Relaxed surfaces of Ti2AlO (P63/mmc)

Miller indices refer to the conventional cell with roughly a = 2.9 Å, c = 14.0 Å. A slab's termination, or an adsorbate's site, needn't be the most stable one. Unless it was free, the lattice is the bulk crystal's, which may come from another functional.

A (10-10) slab (8 Al, 8 O and 16 Ti atoms), relaxed in RPBE:
32
Lattice="2.9432 0 0 0 14.2175 0 0 0 25.745" pbc="T T F"
Al 1.472 3.554 7.59
Ti 0 1.277 8.356
Ti 0 5.832 8.356
O 1.472 7.207 8.879
O 1.472 14.119 8.879
Ti 0 8.309 9.929
Ti 0 13.017 9.929
Al 0 3.554 10.018
Ti 1.472 1.299 10.732
Ti 1.472 5.81 10.732
Al 1.472 10.663 10.653
O 0 7.114 11.621
O 0 14.212 11.621
Al 1.472 3.554 12.473
Ti 1.472 8.457 12.46
Ti 1.472 12.87 12.46
Ti 0 1.348 13.285
Ti 0 5.761 13.285
Al 0 10.663 13.272
O 1.472 0.005 14.124
O 1.472 7.103 14.124
Ti 0 8.407 15.013
Ti 0 12.919 15.013
Al 0 3.554 15.092
Al 1.472 10.663 15.727
Ti 1.472 1.2 15.816
Ti 1.472 5.909 15.816
O 0 0.099 16.866
O 0 7.01 16.866
Ti 1.472 8.386 17.389
Ti 1.472 12.941 17.389
Al 0 10.663 18.155

A (10-10) slab with F added as an adsorbate (24 Al, 1 F, 24 O and 48 Ti atoms), relaxed in RPBE with the first 48 atoms held:
97
Lattice="8.8295 0 0 0 14.2175 0 0 0 25.745" pbc="T T F"
Al 1.472 3.554 6.34
Al 4.415 3.554 6.34
Al 7.358 3.554 6.34
Ti 0 1.277 7.106
Ti 2.943 1.277 7.106
Ti 5.886 1.277 7.106
Ti 0 5.832 7.106
Ti 2.943 5.832 7.106
Ti 5.886 5.832 7.106
O 1.472 7.207 7.629
O 4.415 7.207 7.629
O 7.358 7.207 7.629
O 1.472 14.119 7.629
O 4.415 14.119 7.629
O 7.358 14.119 7.629
Ti 0 8.309 8.679
Ti 2.943 8.309 8.679
Ti 5.886 8.309 8.679
Ti 0 13.017 8.679
Ti 2.943 13.017 8.679
Ti 5.886 13.017 8.679
Al 0 3.554 8.768
Al 2.943 3.554 8.768
Al 5.886 3.554 8.768
Al 1.472 10.663 9.403
Al 4.415 10.663 9.403
Al 7.358 10.663 9.403
Ti 1.472 1.299 9.482
Ti 4.415 1.299 9.482
Ti 7.358 1.299 9.482
Ti 1.472 5.81 9.482
Ti 4.415 5.81 9.482
Ti 7.358 5.81 9.482
O 0 7.114 10.371
O 2.943 7.114 10.371
O 5.886 7.114 10.371
O 0 14.212 10.371
O 2.943 14.212 10.371
O 5.886 14.212 10.371
Al 1.472 3.554 11.223
Al 4.415 3.554 11.223
Al 7.358 3.554 11.223
Ti 1.472 8.457 11.21
Ti 4.415 8.457 11.21
Ti 7.358 8.457 11.21
Ti 1.472 12.87 11.21
Ti 4.415 12.87 11.21
Ti 7.358 12.87 11.21
Ti 0.002 1.348 12.035
Ti 2.943 1.344 12.027
Ti 5.884 1.348 12.035
Ti 2.943 5.759 12.023
Ti 5.887 5.766 12.036
Ti 8.828 5.766 12.036
Al 2.943 10.659 12.019
Al 5.89 10.664 12.015
Al 8.826 10.664 12.015
O 1.484 -0.001 12.875
O 4.402 -0.001 12.875
O 7.358 0.005 12.863
O 1.486 7.118 12.879
O 4.401 7.118 12.879
O 7.358 7.113 12.869
Al 2.943 3.548 13.808
Al 5.896 3.557 13.832
Al 8.819 3.557 13.832
Ti 2.943 8.419 13.811
Ti 5.892 8.407 13.771
Ti 8.824 8.407 13.771
Ti 0 12.933 13.764
Ti 2.943 12.891 13.802
Ti 5.887 12.933 13.764
Ti 1.454 5.882 14.526
Ti 4.432 5.882 14.526
Al 1.423 10.647 14.46
Al 4.463 10.647 14.46
Al 7.358 10.67 14.478
Ti 1.473 1.22 14.551
Ti 4.414 1.22 14.551
Ti 7.358 1.211 14.551
Ti 7.358 5.908 14.563
O 2.943 6.927 15.476
O 2.943 0.131 15.605
O 5.901 0.133 15.616
O 8.815 0.133 15.616
O 0.015 7.048 15.626
O 5.871 7.048 15.626
Ti 7.358 8.419 16.144
Ti 7.358 12.936 16.137
Ti 1.442 12.996 16.141
Ti 4.444 12.996 16.141
Ti 1.495 8.328 16.251
Ti 4.391 8.328 16.251
Al 2.943 10.839 16.729
Al 0.011 10.672 16.928
Al 5.875 10.672 16.928
F 2.943 8.16 17.725

A (10-10) slab with F added as an adsorbate (24 Al, 1 F, 24 O and 48 Ti atoms), relaxed in RPBE with the first 48 atoms held:
97
Lattice="8.8295 0 0 0 14.2175 0 0 0 25.745" pbc="T T F"
Al 1.472 3.554 6.34
Al 4.415 3.554 6.34
Al 7.358 3.554 6.34
Ti 0 1.277 7.106
Ti 2.943 1.277 7.106
Ti 5.886 1.277 7.106
Ti 0 5.832 7.106
Ti 2.943 5.832 7.106
Ti 5.886 5.832 7.106
O 1.472 7.207 7.629
O 4.415 7.207 7.629
O 7.358 7.207 7.629
O 1.472 14.119 7.629
O 4.415 14.119 7.629
O 7.358 14.119 7.629
Ti 0 8.309 8.679
Ti 2.943 8.309 8.679
Ti 5.886 8.309 8.679
Ti 0 13.017 8.679
Ti 2.943 13.017 8.679
Ti 5.886 13.017 8.679
Al 0 3.554 8.768
Al 2.943 3.554 8.768
Al 5.886 3.554 8.768
Al 1.472 10.663 9.403
Al 4.415 10.663 9.403
Al 7.358 10.663 9.403
Ti 1.472 1.299 9.482
Ti 4.415 1.299 9.482
Ti 7.358 1.299 9.482
Ti 1.472 5.81 9.482
Ti 4.415 5.81 9.482
Ti 7.358 5.81 9.482
O 0 7.114 10.371
O 2.943 7.114 10.371
O 5.886 7.114 10.371
O 0 14.212 10.371
O 2.943 14.212 10.371
O 5.886 14.212 10.371
Al 1.472 3.554 11.223
Al 4.415 3.554 11.223
Al 7.358 3.554 11.223
Ti 1.472 8.457 11.21
Ti 4.415 8.457 11.21
Ti 7.358 8.457 11.21
Ti 1.472 12.87 11.21
Ti 4.415 12.87 11.21
Ti 7.358 12.87 11.21
Ti 0 1.346 12.03
Ti 2.942 1.348 12.036
Ti 5.888 1.348 12.036
Ti 0 5.759 12.036
Ti 2.942 5.762 12.037
Ti 5.888 5.762 12.037
Al 0 10.66 12.024
Al 2.943 10.664 12.012
Al 5.886 10.664 12.012
O 1.465 0.001 12.875
O 4.415 0.001 12.869
O 7.364 0.001 12.875
O 1.465 7.112 12.873
O 4.415 7.107 12.869
O 7.364 7.112 12.873
Al 0 3.549 13.819
Al 2.945 3.556 13.833
Al 5.884 3.556 13.833
Ti 0 8.407 13.814
Ti 2.947 8.41 13.755
Ti 5.882 8.41 13.755
Ti 0 12.906 13.786
Ti 2.941 12.922 13.769
Ti 5.889 12.922 13.769
Ti 1.47 5.888 14.544
Ti 7.359 5.888 14.544
Al 1.486 10.653 14.468
Al 4.415 10.669 14.46
Al 7.343 10.653 14.468
Ti 1.469 1.217 14.553
Ti 4.415 1.212 14.554
Ti 7.36 1.217 14.553
Ti 4.415 5.896 14.553
O 0 0.122 15.613
O 2.944 0.124 15.617
O 5.885 0.124 15.617
O 0 6.953 15.604
O 2.942 7.025 15.607
O 5.888 7.025 15.607
Ti 4.415 8.41 16.126
Ti 1.489 12.965 16.145
Ti 4.415 12.955 16.135
Ti 7.341 12.965 16.145
Ti 1.504 8.364 16.159
Ti 7.326 8.364 16.159
Al 0 10.803 16.803
Al 2.971 10.686 16.896
Al 5.859 10.686 16.896
F 0 8.914 17.628

A (10-10) slab with F added as an adsorbate (24 Al, 1 F, 24 O and 48 Ti atoms), relaxed in RPBE with the first 48 atoms held:
97
Lattice="8.8295 0 0 0 14.2175 0 0 0 25.745" pbc="T T F"
Al 1.472 3.554 6.34
Al 4.415 3.554 6.34
Al 7.358 3.554 6.34
Ti 0 1.277 7.106
Ti 2.943 1.277 7.106
Ti 5.886 1.277 7.106
Ti 0 5.832 7.106
Ti 2.943 5.832 7.106
Ti 5.886 5.832 7.106
O 1.472 7.207 7.629
O 4.415 7.207 7.629
O 7.358 7.207 7.629
O 1.472 14.119 7.629
O 4.415 14.119 7.629
O 7.358 14.119 7.629
Ti 0 8.309 8.679
Ti 2.943 8.309 8.679
Ti 5.886 8.309 8.679
Ti 0 13.017 8.679
Ti 2.943 13.017 8.679
Ti 5.886 13.017 8.679
Al 0 3.554 8.768
Al 2.943 3.554 8.768
Al 5.886 3.554 8.768
Al 1.472 10.663 9.403
Al 4.415 10.663 9.403
Al 7.358 10.663 9.403
Ti 1.472 1.299 9.482
Ti 4.415 1.299 9.482
Ti 7.358 1.299 9.482
Ti 1.472 5.81 9.482
Ti 4.415 5.81 9.482
Ti 7.358 5.81 9.482
O 0 7.114 10.371
O 2.943 7.114 10.371
O 5.886 7.114 10.371
O 0 14.212 10.371
O 2.943 14.212 10.371
O 5.886 14.212 10.371
Al 1.472 3.554 11.223
Al 4.415 3.554 11.223
Al 7.358 3.554 11.223
Ti 1.472 8.457 11.21
Ti 4.415 8.457 11.21
Ti 7.358 8.457 11.21
Ti 1.472 12.87 11.21
Ti 4.415 12.87 11.21
Ti 7.358 12.87 11.21
Ti 0 1.348 12.038
Ti 2.943 1.348 12.038
Ti 5.886 1.345 12.039
Ti 0.007 5.767 12.038
Ti 2.936 5.767 12.038
Ti 5.886 5.767 12.03
Al 0 10.661 12.025
Al 2.943 10.661 12.025
Al 5.886 10.662 12.016
O 1.472 0 12.875
O 1.472 7.119 12.886
O 4.411 7.105 12.867
O 7.362 7.105 12.867
O 4.409 14.216 12.875
O 7.364 14.216 12.875
Al 0.003 3.564 13.848
Al 2.94 3.565 13.847
Al 5.886 3.56 13.841
Ti 2.955 8.409 13.779
Ti 5.886 8.391 13.757
Ti 8.818 8.409 13.779
Ti 0.006 12.911 13.773
Ti 2.937 12.911 13.773
Ti 5.886 12.922 13.761
Al 1.472 10.624 14.5
Al 4.436 10.661 14.473
Al 7.336 10.661 14.473
Ti 1.472 1.195 14.568
Ti 4.413 1.203 14.563
Ti 7.359 1.203 14.563
Ti 1.472 5.947 14.589
Ti 4.417 5.926 14.564
Ti 7.355 5.925 14.564
O 2.946 0.098 15.618
O 5.886 0.1 15.612
O 8.826 0.098 15.618
O 2.949 7.038 15.58
O 5.886 7.01 15.62
O 8.824 7.039 15.581
Ti 4.423 8.402 16.124
Ti 7.349 8.402 16.124
Ti 1.472 12.947 16.141
Ti 4.422 12.939 16.142
Ti 7.351 12.939 16.142
Ti 1.471 8.27 16.487
Al 2.962 10.678 16.896
Al 5.886 10.668 16.932
Al 8.811 10.677 16.897
F 1.476 7.424 18.115
